Relaxed structures from a DFT study of P on O's site in Ga2O3 (C2/m); on the O site with 3 Ga at a mean 1.91 Å

They can include metastable forms, forms that only their symmetry keeps from distorting, and reference structures, such as a clean host or a free molecule. Many lattices were held, and may come from another functional. Learned potentials proposed many of the starting structures, and made any amorphous part.

A supercell with the defect (68 Ga, 101 O and 1 P atoms, net moment 1 μB), relaxed in HSE06:
170
Lattice="-3.3507 -4.5598 -11.2842 -1.3888 -12.1593 5.641 -10.8679 6.0797 -5.6454" pbc="T T T"
Ga -13.544 -1.518 -15.264
Ga -13.522 1.539 -15.268
O -13.046 -4.571 -13.489
O -13.085 -1.519 -13.486
O -13.049 1.534 -13.501
Ga -10.191 -3.025 -12.961
Ga -10.17 0.007 -12.948
O -9.216 -4.545 -12.699
O -9.194 -1.516 -12.663
Ga -13.398 -6.086 -12.328
Ga -13.366 -3.054 -12.323
Ga -13.364 0.019 -12.333
O -11.505 -6.084 -11.65
O -5.389 -4.525 -11.686
O -11.511 -3.031 -11.645
O -11.509 0.001 -11.65
O -7.51 -6.006 -11.028
O -13.561 -7.596 -10.925
O -13.546 -4.574 -10.903
O -7.445 -3.01 -10.941
O -13.566 -1.518 -10.903
Ga -5.553 -5.93 -10.342
Ga -11.689 -10.642 -10.228
Ga -11.672 -7.601 -10.244
Ga -11.674 -4.566 -10.226
Ga -5.552 -2.966 -10.246
Ga -11.677 -1.522 -10.23
Ga -11.68 1.524 -10.24
O -9.762 -7.603 -9.931
O -3.647 -6.062 -9.908
O -9.768 -4.55 -9.916
O -9.767 -1.516 -9.914
O -9.774 1.516 -9.912
Ga -8.78 -6.075 -9.654
Ga -8.785 -9.131 -9.647
Ga -8.773 -3.034 -9.633
Ga -8.777 0.002 -9.625
O -12.041 -12.157 -9.07
O -12.016 -9.116 -9.083
O -12.006 -6.087 -9.078
O -5.888 -4.45 -9.096
O -12.019 -3.041 -9.075
O -5.898 -1.471 -9.083
O -12.022 0 -9.085
O -12.011 3.043 -9.1
P -6.233 -7.595 -8.943
O -8.327 -3.038 -7.857
O -8.333 0.004 -7.85
O -8.331 -12.158 -7.847
O -8.357 -9.114 -7.846
O -8.362 -6.087 -7.85
Ga -5.424 -13.68 -7.304
Ga -5.432 -10.64 -7.31
Ga -11.563 -9.118 -7.31
Ga -11.557 -6.078 -7.305
Ga -5.438 -4.558 -7.324
Ga -11.561 -3.042 -7.303
Ga -5.435 -1.518 -7.313
Ga -11.554 -0.003 -7.32
Ga -11.57 3.042 -7.329
O -4.439 -12.163 -7.009
O -10.577 -10.636 -7.014
O -10.583 -7.6 -7.004
O -10.575 -4.558 -7.012
O -4.445 -3.034 -7.027
O -10.576 -1.522 -7.019
O -10.586 1.521 -7.014
O -10.583 4.56 -7.013
O -4.396 -9.172 -6.893
Ga -5.329 -7.597 -6.939
O -4.396 -6.023 -6.903
Ga -8.672 -13.675 -6.696
Ga -8.666 -10.641 -6.682
Ga -8.685 -7.6 -6.66
Ga -8.661 -4.555 -6.69
Ga -2.536 -3.031 -6.698
Ga -8.664 -1.521 -6.699
Ga -8.676 1.519 -6.686
O -6.772 -13.663 -6.014
O -6.776 -10.625 -6.007
O -12.902 -9.114 -6.019
O -12.902 -6.08 -6.014
O -6.778 -4.573 -6.019
O -6.778 -1.52 -6.02
O -6.789 1.521 -6.004
O -6.806 -7.601 -5.837
O -8.831 -12.148 -5.284
O -8.848 -9.126 -5.27
O -8.844 -6.076 -5.272
O -2.684 -4.543 -5.278
O -8.827 -3.046 -5.288
O -2.703 -1.517 -5.298
O -8.835 -0.006 -5.285
O -8.851 3.04 -5.274
Ga -6.935 -12.128 -4.607
Ga -13.07 -7.605 -4.615
Ga -6.94 -3.044 -4.614
Ga -6.951 0 -4.601
Ga -6.961 3.043 -4.587
Ga -6.974 -9.108 -4.526
Ga -6.975 -6.088 -4.528
O -5.023 -15.175 -4.285
O -5.026 -12.141 -4.273
O -11.163 -7.601 -4.268
O -11.155 -4.565 -4.267
O -5.035 -3.048 -4.298
O -11.146 -1.539 -4.276
O -5.041 0.003 -4.29
O -11.158 1.502 -4.263
O -5.04 -9.103 -4.228
O -5.044 -6.101 -4.242
Ga -4.034 -13.66 -3.987
Ga -4.036 -10.623 -3.982
Ga -10.185 -9.122 -3.972
Ga -10.177 -6.085 -3.972
Ga -4.049 -4.571 -4.013
Ga -10.155 -3.052 -3.98
Ga -4.054 -1.521 -4.017
Ga -10.161 -0.016 -3.976
Ga -4.02 -7.6 -3.944
O -7.289 -1.524 -3.455
O -7.298 -10.636 -3.422
O -7.354 -7.603 -3.365
O -7.297 -4.551 -3.434
O -7.308 1.524 -3.445
O -3.59 -1.508 -2.254
O -3.577 -13.67 -2.216
O -3.581 -10.635 -2.206
O -9.729 -9.122 -2.199
O -3.569 -7.611 -2.182
O -9.719 -6.084 -2.2
O -3.588 -4.576 -2.245
O -9.702 -3.046 -2.206
O -3.596 1.529 -2.222
Ga -6.826 -4.56 -1.66
Ga -6.832 -1.52 -1.68
Ga -6.832 -10.647 -1.649
Ga -6.848 -7.616 -1.62
O -5.836 -12.159 -1.376
O -5.845 -9.129 -1.359
O -5.863 -6.096 -1.389
O -11.958 -4.561 -1.377
O -5.839 -3.038 -1.407
Ga -3.924 -12.158 -1.058
Ga -3.96 -6.087 -1.072
Ga -3.922 -3.039 -1.103
Ga -3.963 0.011 -1.096
Ga -3.935 -9.131 -1.033
Ga -10.066 -7.602 -1.041
Ga -10.049 -4.562 -1.047
O -2.031 -9.136 -0.356
O -2.035 -6.11 -0.383
O -8.162 -4.565 -0.363
O -2.06 -3.035 -0.434
O -8.186 -7.608 -0.337
O -4.159 -4.631 0.269
O -4.094 -10.648 0.359
O -4.096 -7.629 0.364
O -10.222 -6.072 0.363
Ga -2.198 -10.663 1.043
Ga -2.198 -4.707 0.961
Ga -2.198 -7.67 1.052
O -6.434 -9.12 1.374
O -6.427 -6.093 1.377
Ga -5.441 -10.639 1.646
Ga -5.43 -7.608 1.663
O -2.543 -12.172 2.194
O -2.547 -9.164 2.214
O -2.533 -6.188 2.205
Ga -2.071 -12.156 3.957
